Relaxed crystal structures

Tl2O (P63mc), relaxed in r2SCAN+rVV10:
{"group": "P6_3mc", "cell": {"a": 3.503, "c": 12.753}, "sites": [["O", "2b", "1/3", "2/3", 0.25], ["Tl", "2a", 0, 0, 0.3687], ["Tl", "2b", "2/3", "1/3", 0.1318]]}

Tl2SeO3 (P-3m1), relaxed in r2SCAN+rVV10:
{"group": "P-3m1", "cell": {"a": 6.25, "c": 7.186}, "sites": [["Tl", "1a", 0, 0, 0], ["Tl", "1b", 0, 0, 0.5], ["Tl", "2d", "1/3", "2/3", 0.1385], ["Se", "2d", "1/3", "2/3", 0.6632], ["O", "6i", 0.1926, 0.8074, 0.768]]}

NaTl3(SeO3)2 (P-3m1), relaxed in r2SCAN+rVV10:
{"group": "P-3m1", "cell": {"a": 5.983, "c": 7.052}, "sites": [["Na", "1a", 0, 0, 0], ["Tl", "1b", 0, 0, 0.5], ["Tl", "2d", "1/3", "2/3", 0.1583], ["Se", "2d", "1/3", "2/3", 0.6936], ["O", "6i", 0.1859, 0.8141, 0.7985]]}

Tl3Ag(SeO3)2 (P-3m1), relaxed in r2SCAN+rVV10:
{"group": "P-3m1", "cell": {"a": 6.008, "c": 7.103}, "sites": [["Ag", "1a", 0, 0, 0], ["Tl", "1b", 0, 0, 0.5], ["Tl", "2d", "1/3", "2/3", 0.1511], ["Se", "2d", "1/3", "2/3", 0.6841], ["O", "6i", 0.186, 0.814, 0.788]]}

Tl2HgO2 (P-3m1), relaxed in r2SCAN+rVV10:
{"group": "P-3m1", "cell": {"a": 3.634, "c": 9.725}, "sites": [["Hg", "1a", 0, 0, 0], ["O", "2c", 0, 0, 0.2028], ["Tl", "2d", "1/3", "2/3", 0.3368]]}

Tl6HgO4 (P-3m1), relaxed in r2SCAN+rVV10:
{"group": "P-3m1", "cell": {"a": 3.543, "c": 22.648}, "sites": [["Hg", "1a", 0, 0, 0], ["O", "2c", 0, 0, 0.087], ["Tl", "2d", "1/3", "2/3", 0.1468], ["Tl", "2c", 0, 0, 0.2951], ["O", "2d", "2/3", "1/3", 0.361], ["Tl", "2d", "1/3", "2/3", 0.4272]]}

Tl2SeO4 (P-3m1), relaxed in r2SCAN+rVV10:
{"group": "P-3m1", "cell": {"a": 6.026, "c": 8.082}, "sites": [["Tl", "1a", 0, 0, 0], ["Tl", "1b", 0, 0, 0.5], ["Tl", "2d", "1/3", "2/3", 0.1793], ["Se", "2d", "1/3", "2/3", 0.6904], ["O", "2d", "1/3", "2/3", 0.4873], ["O", "6i", 0.1849, 0.8151, 0.7628]]}
